Relaxed structures from a DFT study of Sn on As's site at the antiphase boundary on (110) in GaAs (F-43m); after sliding sideways from the ideal structure

They can include metastable forms, forms that only their symmetry keeps from distorting, and reference structures, such as a clean host or a free molecule. Many lattices were held, and may come from another functional. Learned potentials proposed many of the starting structures, and made any amorphous part.

A periodic cell with the fault and a point defect at one site (107 As, 108 Ga and 1 Sn atoms, charge -1), relaxed in r2SCAN:
216
Lattice="0 11.3437 0 -12.0318 0 0 0 0 36.1827" pbc="T T T"
As -8.021 4.411 0.949
As -4.01 4.41 0.949
As 0 4.412 0.948
As -8.021 10.082 0.949
As -4.01 10.083 0.949
As 0 10.083 0.948
Ga -10.027 2.993 0.959
Ga -6.016 2.993 0.962
Ga -2.005 2.993 0.962
Ga -10.027 8.665 0.962
Ga -6.015 8.665 0.962
Ga -2.006 8.665 0.962
Ga -8.021 0.157 2.947
Ga -4.01 0.159 2.948
Ga 0 0.158 2.947
Ga -8.021 5.829 2.949
Ga -4.01 5.828 2.949
Ga -0.001 5.83 2.948
As -10.027 1.576 2.967
As -6.016 1.576 2.974
As -2.005 1.577 2.974
As -10.027 7.247 2.974
As -6.015 7.246 2.973
As -2.006 7.247 2.972
As -8.022 4.429 4.949
As -4.011 4.427 4.949
As 0 4.43 4.949
As -8.02 10.098 4.946
As -4.011 10.102 4.948
As -0.001 10.099 4.946
Ga -10.027 3.017 4.966
Ga -6.017 3.016 4.977
Ga -2.004 3.017 4.977
Ga -10.027 8.689 4.975
Ga -6.015 8.688 4.974
Ga -2.007 8.689 4.974
As -10.027 1.496 6.92
As -6.018 1.496 6.939
As -2.003 1.496 6.939
As -10.027 7.174 6.94
As -6.015 7.171 6.937
As -2.007 7.172 6.937
Ga -12.03 0.038 7.047
Ga -8.024 0.039 7.046
Ga -8.022 5.717 7.05
Ga -4.011 5.713 7.05
Ga 0 5.717 7.049
Ga -4.011 0.042 7.05
Ga -12.03 4.218 8.94
Ga -8.025 4.218 8.94
Ga -4.012 4.206 8.937
Ga -8.021 9.887 8.942
Ga -4.011 9.888 8.943
Ga -0.001 9.887 8.943
As -10.027 2.756 9.019
As -6.021 2.76 9.039
As -2.001 2.76 9.039
As -10.027 8.43 9.046
As -6.015 8.429 9.041
As -2.007 8.428 9.041
Ga -10.027 1.246 10.987
Ga -6.023 1.245 11.017
Ga -1.998 1.246 11.017
As -8.021 5.494 11.037
As -4.012 5.479 11.031
As -0.002 5.494 11.037
Ga -10.028 6.904 11.018
Ga -6.01 6.896 11.005
Ga -2.015 6.896 11.005
As -12.03 11.171 11.034
As -8.023 11.171 11.033
As -4.01 11.191 11.026
As -10.026 2.666 12.973
As -6.02 2.677 13.02
As -2.001 2.678 13.02
As -10.027 8.347 13.008
As -5.991 8.351 12.982
As -2.032 8.351 12.982
Ga -8.003 9.742 13.028
Ga -0.02 9.742 13.028
Ga -4.012 9.791 13.028
Ga -12.025 4.096 13.053
Ga -8.027 4.095 13.054
Ga -4.011 4.09 13.053
Ga -10.027 1.209 14.967
Ga -6.027 1.253 15.039
Ga -1.993 1.253 15.039
As -7.992 5.549 15.028
As -4.011 5.514 15.045
As -0.031 5.549 15.027
Ga -10.028 6.925 15.029
Ga -6.002 6.951 15.007
Ga -2.021 6.952 15.008
As -8.011 11.147 15.009
As -0.01 11.147 15.009
As -4.01 11.191 15.039
Sn -10.026 2.676 17.042
As -6.002 2.686 17.042
As -2.019 2.686 17.042
Ga -7.97 4.146 17.042
Ga -4.01 4.072 17.042
Ga -0.051 4.146 17.041
As -10.027 8.346 17.043
As -6.011 8.349 17.042
As -2.01 8.35 17.042
Ga -8.021 9.767 17.042
Ga -4.011 9.77 17.042
Ga -0.001 9.767 17.042
Ga -6.027 1.253 19.044
Ga -1.993 1.253 19.045
As -4.011 5.514 19.039
As -4.011 11.191 19.045
Ga -10.026 1.208 19.116
As -7.992 5.548 19.057
As -0.03 5.549 19.056
Ga -10.027 6.925 19.056
Ga -6.002 6.951 19.076
Ga -2.02 6.951 19.076
As -8.011 11.147 19.075
As -0.01 11.147 19.075
Ga -12.025 4.095 21.029
Ga -8.027 4.095 21.03
Ga -4.011 4.09 21.031
As -10.026 2.665 21.11
As -6.02 2.677 21.064
As -2.001 2.678 21.064
As -10.027 8.347 21.077
As -5.991 8.351 21.102
As -2.031 8.35 21.102
Ga -8.002 9.741 21.056
Ga -0.02 9.741 21.056
Ga -4.011 9.79 21.055
As -8.021 5.493 23.047
As -0.002 5.493 23.047
Ga -10.027 1.244 23.096
Ga -6.023 1.244 23.066
Ga -1.998 1.245 23.066
As -4.011 5.479 23.053
Ga -10.027 6.904 23.066
Ga -6.009 6.895 23.079
Ga -2.014 6.895 23.079
As -8.023 11.17 23.051
As -4.01 11.19 23.058
As 0.001 11.17 23.051
As -6.02 2.758 25.045
As -2.001 2.759 25.045
As -10.026 8.429 25.039
As -6.015 8.427 25.043
As -2.007 8.427 25.043
As -10.026 2.755 25.064
Ga -12.029 4.216 25.143
Ga -8.023 4.216 25.144
Ga -4.011 4.206 25.147
Ga -8.02 9.886 25.141
Ga -4.011 9.886 25.141
Ga -0.001 9.885 25.141
Ga -12.03 0.038 27.037
Ga -8.023 0.038 27.037
Ga -4.011 0.04 27.034
Ga -8.021 5.715 27.035
Ga -4.01 5.712 27.035
Ga 0 5.716 27.034
As -6.018 1.495 27.145
As -2.004 1.495 27.145
As -10.026 7.172 27.144
As -6.014 7.17 27.148
As -2.007 7.17 27.147
As -10.027 1.495 27.163
Ga -10.026 3.016 29.118
Ga -6.017 3.015 29.108
Ga -2.005 3.016 29.107
As -8.021 4.428 29.135
As -4.011 4.426 29.135
As 0 4.428 29.135
Ga -10.026 8.688 29.109
Ga -6.015 8.687 29.111
Ga -2.006 8.688 29.11
As -8.02 10.098 29.138
As -4.011 10.101 29.136
As -0.001 10.098 29.138
Ga -8.021 0.157 31.137
Ga -4.01 0.158 31.136
Ga 0 0.157 31.136
As -10.026 1.575 31.117
As -6.016 1.576 31.111
As -2.005 1.576 31.111
Ga -8.021 5.829 31.136
Ga -4.01 5.827 31.136
Ga -0.001 5.829 31.135
As -10.026 7.246 31.111
As -6.015 7.246 31.112
As -2.006 7.247 31.112
Ga -10.026 2.993 33.124
Ga -6.016 2.992 33.123
Ga -2.005 2.993 33.122
As -8.021 4.411 33.135
As -4.011 4.41 33.136
As 0 4.412 33.135
Ga -10.026 8.665 33.121
Ga -6.015 8.664 33.123
Ga -2.006 8.665 33.122
As -8.02 10.082 33.136
As -4.011 10.083 33.135
As 0 10.082 33.135
Ga -8.021 0.156 35.133
Ga -4.01 0.157 35.133
Ga 0 0.157 35.132
As -10.026 1.575 35.133
As -6.016 1.575 35.134
As -2.005 1.576 35.133
Ga -8.021 5.828 35.133
Ga -4.01 5.828 35.133
Ga 0 5.83 35.132
As -10.026 7.248 35.133
As -6.015 7.247 35.134
As -2.006 7.248 35.133
